Relaxed surfaces of Y2Co9Si (Immm)

Miller indices refer to the conventional cell with roughly a = 4.9 Å, b = 8.6 Å, c = 7.9 Å. A slab's termination, or an adsorbate's site, needn't be the most stable one. Unless it was free, the lattice is the bulk crystal's, which may come from another functional.

A (132) slab (54 Co, 6 Si and 12 Y atoms, net moment 85.6 μB), relaxed in r2SCAN:
72
Lattice="6.3354 0 0 -1.1568 12.4609 0 0 0 27.8934" pbc="T T F"
Co -0.177 2.777 7.819
Y 3.926 4.753 8.556
Y 3.553 10.941 8.685
Co 0.25 0.753 8.847
Co 4.308 1.733 8.782
Co 1.928 2.668 8.847
Co 0.684 4.734 8.785
Co -0.49 6.99 8.789
Si 3.619 7.855 8.776
Co 0.248 11.059 8.795
Co 1.329 8.962 8.851
Co 1.693 6.74 9.685
Co 2.424 0.554 9.757
Co 4.55 0.378 10.73
Co 3.842 6.511 10.737
Co 1.449 10.803 10.745
Co 3.282 2.546 10.822
Co 2.056 4.684 10.795
Co -0.25 5.669 10.781
Co 2.675 8.753 10.8
Si -0.753 11.864 10.799
Y 0.065 2.599 10.88
Y -0.543 8.73 10.862
Co 3.636 10.749 11.839
Co 4.211 4.5 11.873
Y 2.594 0.242 12.838
Co 5.738 0.293 12.893
Si 2.261 3.428 12.894
Co 5.123 6.524 12.883
Y 1.997 6.559 12.861
Co 1.688 9.636 12.868
Co -0.496 10.701 12.924
Co 4.442 2.352 12.989
Co 0.096 4.548 12.954
Co 3.854 8.695 13.028
Co -0.236 8.521 13.942
Co 0.349 2.293 13.951
Co 2.594 2.119 14.865
Co 0.016 6.266 14.939
Co 2.006 8.463 14.904
Co 0.609 0.113 14.969
Co 4.76 1.178 15.025
Co 1.325 4.29 15.01
Y 4.451 4.255 15.032
Si 4.187 7.387 15
Co 0.71 10.521 15
Y 3.854 10.573 15.055
Co 2.237 6.314 16.021
Co 2.812 0.066 16.054
Y 0.656 2.084 17.031
Y 0.047 8.215 17.013
Co 4.999 0.012 17.148
Co 3.773 2.061 17.093
Co 0.363 5.145 17.112
Co 4.392 6.131 17.098
Co 3.166 8.268 17.072
Si -0.291 11.412 17.094
Co 2.606 4.304 17.156
Co 1.898 10.437 17.163
Co 4.024 10.261 18.136
Co 4.755 4.074 18.208
Co 5.119 1.853 19.042
Co 4.52 8.147 19.046
Co -0.138 10.061 19.046
Si 2.829 2.959 19.118
Co 0.603 3.824 19.104
Co 5.764 6.08 19.108
Co 2.14 9.081 19.112
Co 5.043 12.216 19.098
Y 1.739 12.335 19.209
Y 2.521 6.061 19.337
Co 0.29 8.037 20.074

A (101) slab (54 Co, 6 Si and 12 Y atoms, net moment 85.5 μB), relaxed in r2SCAN:
72
Lattice="8.6553 0 0 0 9.2539 0 0 0 27.7139" pbc="T T F"
Si 0 0.018 7.897
Y 0 2.88 8.577
Y 4.328 7.423 8.664
Co 2.125 0.606 8.752
Co 6.53 0.606 8.752
Co 3.036 3.005 8.822
Co 5.619 3.005 8.822
Co 2.181 5.24 8.792
Co 6.474 5.24 8.792
Co 1.322 7.58 8.803
Co 7.333 7.58 8.803
Co 4.328 1.176 9.61
Co 0 5.841 9.684
Co 1.411 4.132 10.623
Co 7.245 4.132 10.623
Co 2.157 1.877 10.732
Co 6.498 1.877 10.732
Co 2.928 8.775 10.651
Co 5.727 8.775 10.651
Co 2.184 6.507 10.756
Co 6.471 6.507 10.756
Y 4.328 4.203 10.871
Y 0 8.797 10.899
Si 0 2.537 11.795
Si 4.328 7.154 11.791
Y 4.328 0.843 12.74
Y 0 5.459 12.743
Co 2.161 3.208 12.794
Co 6.494 3.208 12.794
Co 2.172 7.844 12.818
Co 6.483 7.844 12.818
Co 1.443 0.937 12.94
Co 7.213 0.937 12.94
Co 2.897 5.571 12.946
Co 5.759 5.571 12.946
Co 4.328 3.831 13.843
Co 0 8.466 13.87
Co 2.885 2.106 14.774
Co 5.77 2.106 14.774
Co 1.431 6.726 14.768
Co 7.224 6.726 14.768
Co 2.155 4.453 14.896
Co 6.5 4.453 14.896
Co 2.167 9.089 14.92
Co 6.488 9.089 14.92
Y 0 2.2 14.974
Y 4.328 6.838 14.971
Si 4.328 0.506 15.919
Si 0 5.143 15.923
Y 4.328 3.5 16.815
Y 0 8.094 16.843
Co 2.17 1.166 16.982
Co 6.485 1.166 16.982
Co 2.144 5.79 16.958
Co 6.512 5.79 16.958
Co 1.399 3.522 17.063
Co 7.256 3.522 17.063
Co 2.917 8.165 17.091
Co 5.738 8.165 17.091
Co 4.328 6.456 18.03
Co 0 1.867 18.104
Co 1.291 0.038 18.892
Co 7.364 0.038 18.892
Co 3.005 4.717 18.911
Co 5.65 4.717 18.911
Co 2.147 7.057 18.922
Co 6.509 7.057 18.922
Co 2.203 2.437 18.962
Co 6.452 2.437 18.962
Y 0 4.874 19.05
Y 4.328 0.163 19.137
Si 4.328 3.025 19.817

A (110) slab (27 Co, 3 Si and 6 Y atoms, net moment 43.1 μB), relaxed in r2SCAN with the first 12 atoms held:
36
Lattice="6.3354 0 0 -1.4441 6.1686 0 0 0 26.5998" pbc="T T F"
Y 0.44 2.153 11.893
Co 3.613 2.159 11.895
Co -0.278 5.244 11.89
Y 2.895 5.249 11.893
Co 2.435 0.592 13.316
Co 4.869 3.663 13.316
Co 4.623 1.357 14.013
Co 2.68 2.898 14.012
Si 0.734 4.442 14.013
Co -1.213 5.985 14.013
Co 0.477 2.123 14.709
Co 2.933 5.22 14.709
Y 2.367 0.647 7.679
Y 4.801 3.717 7.679
Co 5.526 0.642 7.835
Co 1.633 3.729 7.834
Co 0.471 2.126 9.014
Co 2.928 5.226 9.014
Co 4.555 1.412 9.791
Si 2.639 2.931 9.805
Co 0.675 4.488 9.782
Co -1.242 6.008 9.806
Co 2.344 0.636 10.426
Co 4.806 3.741 10.426
Co 5.642 0.55 16.14
Co 1.73 3.652 16.13
Y 2.493 0.57 16.165
Y 4.904 3.611 16.165
Co 0.577 2.075 17.75
Co 3.003 5.134 17.75
Co 4.661 1.328 18.207
Co 0.784 4.402 18.227
Co 2.753 2.841 18.293
Si -1.144 5.931 18.251
Co 2.51 0.528 18.834
Co 4.949 3.605 18.834

A (011) slab (36 Co, 4 Si and 8 Y atoms, net moment 57.4 μB), relaxed in r2SCAN:
48
Lattice="6.3354 0 0 2.6009 8.9828 0 0 0 26.9476" pbc="T T F"
Si 0.025 0.053 7.868
Co 2.035 3.601 8.266
Co 6.851 8.212 8.318
Co 1.017 1.746 9.08
Y 4.153 1.849 9.052
Y 2.253 6.291 9.092
Co 5.508 6.31 9.135
Co 4.564 8.523 9.12
Co 6.365 4.049 9.245
Co 4.253 4.55 10.08
Co 8.707 8.946 10.233
Co 2.089 3.486 10.553
Co 6.52 8.029 10.578
Co 6.203 2.442 11.033
Co 4.301 7.008 10.999
Y 1.792 0.68 12.027
Co 3.97 2.988 11.987
Co 3.02 5.244 12.042
Y 6.218 5.157 12.004
Co 4.864 0.733 12.062
Co 8.455 7.446 12.053
Co 1.799 3.338 12.933
Co 6.278 7.728 12.947
Si 5.894 2.464 13.456
Si 4.064 6.943 13.491
Co 3.679 1.679 14.001
Co 1.823 6.069 14.014
Co 1.502 1.961 14.895
Co 6.937 4.163 14.905
Y 3.739 4.25 14.944
Co 5.094 8.674 14.885
Y 8.165 8.728 14.921
Co 5.987 6.42 14.96
Co 5.656 2.4 15.949
Co 3.755 6.966 15.915
Co 3.438 1.379 16.37
Co 7.869 5.922 16.395
Co 1.25 0.461 16.714
Co 5.704 4.857 16.867
Co 3.593 5.358 17.702
Co 5.394 0.884 17.828
Co 4.45 3.097 17.812
Y 1.369 3.117 17.856
Y 5.805 7.559 17.895
Co 2.605 7.661 17.868
Co 3.107 1.195 18.629
Co 7.922 5.806 18.682
Si 0.996 0.371 19.08

A (112) slab (36 Co, 4 Si and 8 Y atoms, net moment 57.8 μB), relaxed in r2SCAN with the first 16 atoms held:
48
Lattice="6.3354 0 0 -2.2903 9.067 0 0 0 25.8829" pbc="T T F"
Co 5.224 1.636 11.515
Co 0.9 6.175 11.502
Co 1.077 0.715 11.984
Co 3.104 5.248 11.981
Co -1.043 4.326 12.45
Co 0.99 8.855 12.463
Co 5.47 0.169 13.425
Co 0.145 2.434 13.425
Y 3.318 2.434 13.431
Si 1.157 4.703 13.425
Y -1.004 6.972 13.42
Co 2.169 6.972 13.426
Co 1.323 0.55 14.387
Co 3.356 5.079 14.4
Co -0.79 4.157 14.869
Co 1.236 8.691 14.866
Y 2.838 0.034 7.738
Y 4.82 4.603 7.745
Si 2.606 6.854 7.726
Co 5.812 0.039 7.802
Co 0.56 2.374 7.843
Co 1.535 4.62 7.762
Co 2.688 2.82 8.726
Co -1.605 7.332 8.732
Co 4.952 1.774 9.028
Co 0.625 6.321 9.023
Co 0.869 0.799 9.532
Co 2.899 5.33 9.56
Si 3.028 1.251 10.529
Y 0.808 3.505 10.528
Co -0.263 8.034 10.541
Co 4.039 3.504 10.556
Co -1.276 5.79 10.557
Y 2.86 8.035 10.576
Co 1.421 3.202 15.287
Co 3.437 7.746 15.308
Co 2.533 1.342 16.321
Y 5.703 1.373 16.28
Y 1.439 5.866 16.329
Co 4.579 5.889 16.306
Si -0.715 8.184 16.314
Co 3.605 3.627 16.363
Co 1.451 8.615 17.347
Co -0.634 4.139 17.387
Co 1.463 3.03 17.588
Co 3.549 7.633 17.588
Co 3.781 2.126 18.099
Co -0.512 6.707 18.078

A (111) slab (54 Co, 6 Si and 12 Y atoms, net moment 86 μB), relaxed in r2SCAN:
72
Lattice="9.2539 0 0 -2.5567 9.5935 0 0 0 26.5069" pbc="T T F"
Y 3.792 2.144 7.814
Co 8.359 0.862 8.437
Co 7.057 5.637 8.487
Si -0.514 7.409 8.607
Co 1.501 0.163 8.678
Co 6.049 0.277 8.677
Co 0.837 2.652 8.704
Co 4.789 4.939 8.685
Co 0.135 5.023 8.66
Co 1.2 9.046 8.934
Co 2.445 4.396 8.993
Y 7.164 3.107 9.401
Y 5.807 7.898 9.462
Co 1.402 6.63 9.798
Co 2.468 1.779 10.191
Co 0.185 1.146 10.434
Co 4.775 1.124 10.436
Si 4.151 3.514 10.456
Co -1.066 5.941 10.504
Co 3.529 5.96 10.491
Co 2.903 8.326 10.492
Co 5.826 5.29 10.748
Co 7.089 0.506 10.776
Y 1.152 4.077 11.383
Y -0.018 8.725 11.353
Co 5.917 2.689 11.859
Co 4.534 7.51 12.032
Co 3.513 2.048 12.332
Co 8.141 2.063 12.323
Co 7.493 4.439 12.309
Co 2.201 6.844 12.309
Co 6.844 6.858 12.306
Si 6.211 9.266 12.305
Co 1.217 1.409 12.611
Co -0.163 6.193 12.769
Y 4.566 4.85 13.227
Y 5.786 0.169 13.28
Co -1.296 8.42 13.738
Co -0.119 3.611 13.896
Co 2.858 0.581 14.198
Co 2.21 2.957 14.184
Co 6.838 2.971 14.175
Si 1.584 5.347 14.202
Co 0.951 7.755 14.201
Co 5.594 7.77 14.197
Co 3.261 7.103 14.475
Co 4.434 2.331 14.648
Y -0.055 0.943 15.124
Y -1.441 5.888 15.154
Co 3.263 4.514 15.731
Co 1.969 9.323 15.759
Co 4.892 6.287 16.015
Co -0.393 8.672 16.003
Co 4.266 8.653 16.016
Si 6.2 1.506 16.051
Co 0.913 3.874 16.073
Co 5.577 3.896 16.071
Co 7.884 3.241 16.315
Co 6.393 7.983 16.709
Y 1.988 6.716 17.045
Y 3.188 1.913 17.106
Co 7.906 0.624 17.514
Co 6.595 5.567 17.573
Co 5.562 0.08 17.822
Co 0.261 2.368 17.802
Co 4.303 4.743 17.83
Co -0.403 4.857 17.829
Co -1.594 9.591 17.846
Si -0.946 7.204 17.9
Co 0.738 8.976 18.019
Co 1.992 4.158 18.07
Y 6.559 2.876 18.693

A (132) slab (54 Co, 6 Si and 12 Y atoms, net moment 85.9 μB), relaxed in r2SCAN with the first 24 atoms held:
72
Lattice="6.3354 0 0 -1.1568 12.4609 0 0 0 26.8654" pbc="T T F"
Co 4.559 0.496 11.848
Y 0.129 2.571 11.864
Co 3.302 2.565 11.866
Co 2.034 4.647 11.878
Co -0.155 5.682 11.868
Co 3.991 6.716 11.857
Y -0.44 8.793 11.872
Co 2.723 8.798 11.87
Co 1.466 10.867 11.887
Si -0.734 11.912 11.868
Co 4.237 4.553 12.917
Co 3.655 10.781 12.918
Co 0.091 4.467 13.947
Y 2.584 0.302 13.971
Co 5.747 0.308 13.969
Co 4.49 2.377 13.986
Si 2.29 3.422 13.967
Y 1.996 6.541 13.963
Co 5.17 6.536 13.965
Co 3.901 8.618 13.977
Co 1.712 9.652 13.967
Co -0.477 10.687 13.957
Co 0.344 2.291 15.017
Co -0.231 8.524 15.016
Y 2.203 0.749 7.632
Si 1.799 3.85 7.71
Y 1.703 6.908 7.656
Co 5.325 0.826 7.815
Co 3.997 3.028 7.75
Co 5.818 4.96 7.753
Co 4.795 7.084 7.807
Co 1.239 10.112 7.78
Co 5.178 11.141 7.769
Co 3.444 9.257 7.851
Co -0.11 2.815 8.699
Co -0.664 9.022 8.711
Co 4.252 1.712 9.741
Co 2.025 2.592 9.741
Co 1.526 8.948 9.719
Co 0.263 11.051 9.728
Co 0.228 0.706 9.758
Co 0.841 4.81 9.756
Y 3.995 4.77 9.816
Co -0.399 6.85 9.766
Si 3.711 7.914 9.777
Y 3.44 11.075 9.826
Co 2.366 0.537 10.831
Co 1.781 6.786 10.797
Y 4.486 4.254 16.032
Co 0.712 10.52 16.045
Y 3.883 10.536 16.033
Co 0.698 0.237 16.115
Co 4.785 1.172 16.058
Co 2.491 2.132 16.074
Co 1.292 4.272 16.056
Co 0.075 6.45 16.114
Si 4.177 7.403 16.06
Co 1.923 8.41 16.061
Co 2.189 6.309 17.129
Co 2.816 0.09 17.225
Co 3.864 2.099 18.09
Co 2.629 4.185 18.051
Co 0.274 5.078 18.069
Co 4.34 6.116 18.053
Co 3.228 8.304 18.092
Co 1.972 10.366 18.052
Si -0.269 11.356 18.147
Co 3.872 12.382 18.082
Y 0.63 2.053 18.321
Y -0.03 8.288 18.286
Co 4.758 4.056 19.045
Co 4.104 10.249 18.986

A (010) slab (27 Co, 3 Si and 6 Y atoms, net moment 43.8 μB), relaxed in r2SCAN with the first 12 atoms held:
36
Lattice="4.8641 0 0 0 7.8725 0 0 0 26.8608" pbc="T T F"
Co 2.432 1.959 11.978
Co 2.432 5.913 11.978
Co 1.218 0 12.718
Co 3.647 0 12.718
Co 1.215 3.936 12.721
Co 3.65 3.936 12.721
Co 0 1.977 13.461
Co 0 5.896 13.461
Si 0 0 14.883
Y 2.432 1.976 14.883
Co 0 3.936 14.883
Y 2.432 5.897 14.883
Co 0 1.973 7.835
Co 0 5.9 7.835
Co 1.231 0 8.438
Co 3.633 0 8.438
Co 1.218 3.936 8.449
Co 3.646 3.936 8.449
Co 2.432 1.967 9.009
Co 2.432 5.906 9.009
Y 0 1.948 10.537
Y 0 5.925 10.537
Co 2.432 0 10.617
Si 2.432 3.936 10.562
Co 0 1.984 16.338
Co 0 5.888 16.338
Co 1.195 0 17.018
Co 3.67 0 17.018
Co 1.208 3.936 17.032
Co 3.657 3.936 17.032
Co 2.432 1.93 17.737
Co 2.432 5.942 17.737
Co 2.432 0 19.001
Y 0 2.034 19.213
Si 2.432 3.936 19.153
Y 0 5.839 19.213

A (111) slab (54 Co, 6 Si and 12 Y atoms, net moment 86.9 μB), relaxed in r2SCAN with the first 28 atoms held:
72
Lattice="9.2539 0 0 -2.5567 9.5935 0 0 0 25.894" pbc="T T F"
Co 7.086 0.5 10.769
Co 5.822 5.301 10.778
Y 1.182 4.014 11.383
Y -0.084 8.814 11.39
Co 5.822 2.735 12.004
Co 4.529 7.528 11.996
Co 3.501 2.063 12.322
Co 8.128 2.066 12.32
Co 7.489 4.462 12.32
Co 2.224 6.862 12.318
Co 6.851 6.858 12.32
Si 6.211 9.259 12.32
Co 1.195 1.396 12.644
Co -0.098 6.189 12.636
Y 5.809 0.11 13.25
Y 4.543 4.91 13.257
Co -0.098 3.623 13.863
Co -1.361 8.424 13.871
Co 2.862 0.558 14.187
Co 2.224 2.954 14.186
Co 6.851 2.957 14.185
Si 1.584 5.354 14.187
Co 0.944 7.755 14.187
Co 5.571 7.752 14.189
Co 4.529 2.285 14.503
Co 3.266 7.086 14.511
Y -0.084 1.006 15.124
Y -1.375 5.799 15.117
Y 3.874 2.358 7.775
Y 2.595 6.994 7.82
Co 7.048 5.67 8.361
Co 8.296 0.867 8.455
Co 1.451 0.225 8.65
Co 0.181 5.071 8.641
Si -0.45 7.48 8.564
Co 6.007 0.242 8.702
Co 0.803 2.664 8.678
Co 4.8 5.067 8.712
Co 2.401 4.367 8.979
Co 1.178 9.223 8.954
Y 7.152 3.148 9.431
Y 5.881 7.911 9.487
Co 2.511 1.815 10.062
Co 1.211 6.64 10.108
Co 0.187 1.166 10.437
Co -1.105 5.948 10.434
Co 4.79 1.192 10.458
Si 4.15 3.558 10.466
Co 3.505 5.953 10.468
Co 2.862 8.344 10.488
Co 3.249 4.5 15.739
Co 1.962 9.339 15.743
Co 0.881 3.843 16.022
Co -0.383 8.65 15.994
Si 6.197 1.492 16.055
Co 5.563 3.828 16.082
Co 4.913 6.269 16.053
Co 4.269 8.67 16.06
Co 6.479 7.971 16.512
Co 7.787 3.196 16.557
Y 1.955 6.703 17.016
Y 3.233 1.895 17.084
Co 7.931 0.657 17.502
Co 6.643 5.493 17.509
Co 0.344 2.355 17.788
Co -0.335 4.844 17.83
Co 4.272 4.783 17.803
Co 2.979 9.565 17.824
Si -0.954 7.168 17.864
Co -1.627 9.53 17.85
Co 2.014 4.145 18.001
Co 0.704 8.953 18.015

A (011) slab (18 Co, 2 Si and 4 Y atoms, net moment 29 μB), relaxed in r2SCAN with the first 8 atoms held:
24
Lattice="4.8641 0 0 2.432 5.85 0 0 0 25.9959" pbc="T T F"
Co 4.864 3.754 11.067
Co 4.864 1.384 11.56
Y 2.432 2.435 12.518
Co 3.65 5.354 12.522
Co 6.079 5.354 12.522
Co 4.864 3.488 13.474
Si 4.864 1.106 13.979
Co 2.432 4.574 14.485
Co 2.432 2.918 7.797
Si 2.432 0.496 8.276
Co 4.864 3.99 8.572
Co 1.176 2.139 9.564
Co 3.688 2.139 9.564
Y 2.432 5.062 9.622
Co 2.432 0.312 10.646
Co 1.207 2.72 15.425
Co 3.658 2.72 15.425
Y 4.864 5.607 15.446
Co 4.864 0.84 16.404
Co 2.432 4.236 16.946
Co 2.432 1.926 17.306
Co 1.28 0.059 18.177
Co 3.584 0.059 18.177
Y 4.864 3.103 18.3

A (001) slab (27 Co, 3 Si and 6 Y atoms, net moment 43.9 μB), relaxed in r2SCAN with the first 12 atoms held:
36
Lattice="4.8641 0 0 0 8.6553 0 0 0 25.1493" pbc="T T F"
Y 2.432 0 11.602
Co 0 1.422 11.604
Co 2.432 2.906 11.586
Y 0 4.328 11.587
Co 2.432 5.75 11.586
Co 0 7.233 11.604
Co 0 0 13.563
Co 1.215 2.162 13.563
Co 3.65 2.162 13.563
Si 2.432 4.328 13.563
Co 1.215 6.493 13.563
Co 3.65 6.493 13.563
Y 2.432 0 7.601
Y 0 4.328 7.689
Co 0 1.467 7.75
Co 2.432 2.841 7.766
Co 2.432 5.814 7.766
Co 0 7.188 7.75
Si 0 0 9.618
Co 1.213 2.152 9.635
Co 3.652 2.152 9.635
Co 2.432 4.328 9.587
Co 1.213 6.503 9.635
Co 3.652 6.503 9.635
Y 2.432 0 15.496
Co 0 1.38 15.506
Co 0 7.275 15.506
Co 2.432 2.896 15.568
Y 0 4.328 15.573
Co 2.432 5.759 15.568
Co 1.198 2.131 17.433
Co 3.666 2.131 17.433
Co 1.198 6.524 17.433
Co 3.666 6.524 17.433
Si 0 0 17.477
Co 2.432 4.328 17.485

A (114) slab (54 Co, 6 Si and 12 Y atoms, net moment 86.7 μB), relaxed in r2SCAN:
72
Lattice="9.3518 0 0 0.2104 9.9261 0 0 0 26.0094" pbc="T T F"
Co 7.482 8.739 7.747
Y 3.024 8.648 7.915
Co 1.519 1.379 8.365
Co 1.717 5.941 8.401
Co 5.433 0.022 8.605
Si 5.451 2.415 8.649
Co 5.446 4.826 8.652
Co 5.607 7.467 8.659
Co 0.659 3.706 8.82
Co 0.189 8.659 8.898
Co 3.594 1.206 9.416
Y 8.243 1.303 9.386
Y 8.386 6.08 9.37
Co 3.744 6.194 9.428
Co 7.271 8.606 9.989
Co 6.887 3.694 10.064
Co 1.766 7.414 10.266
Co 1.804 9.858 10.26
Co 1.731 2.42 10.418
Si 1.746 4.947 10.464
Co 5.844 6.131 10.605
Co 5.745 1.215 10.694
Co 9.125 3.685 11.152
Y 4.662 8.631 11.19
Y 4.396 3.689 11.286
Co 9.271 8.642 11.276
Co 3.197 1.1 11.785
Co 3.235 6.19 11.84
Co 7.24 2.439 12.086
Co 7.284 4.919 12.119
Si 7.34 7.386 12.095
Co 7.39 9.867 12.108
Co 2.172 8.595 12.295
Co 1.81 3.757 12.505
Y 0.621 1.114 12.957
Co 5.258 1.19 13.023
Co 5.374 6.132 12.986
Y 0.66 6.208 13.053
Co 8.822 3.565 13.505
Co 8.671 8.653 13.714
Co 3.349 2.402 13.89
Co 3.393 4.883 13.923
Co 3.453 7.381 13.901
Si 3.502 9.861 13.915
Co 7.398 1.131 14.169
Co 7.436 6.222 14.225
Y 6.236 3.633 14.724
Co 1.572 8.605 14.733
Y 6.181 8.616 14.819
Co 1.507 3.637 14.857
Co 4.887 6.106 15.315
Co 4.789 1.191 15.405
Si 8.887 2.375 15.545
Co 8.901 4.901 15.591
Co 9.039 7.39 15.75
Co 9.076 9.834 15.743
Co 3.746 3.628 15.945
Co 3.572 8.642 16.02
Co 6.888 1.128 16.582
Y 2.246 1.242 16.64
Y 2.39 6.019 16.623
Co 7.039 6.116 16.593
Co 1.302 8.589 17.111
Co 0.621 3.615 17.189
Co 5.186 2.496 17.357
Si 5.182 4.907 17.36
Co 5.199 7.299 17.404
Co 5.236 9.781 17.35
Co 8.915 1.38 17.608
Co 9.113 5.943 17.644
Y 7.819 8.6 18.094
Co 3.361 8.509 18.262
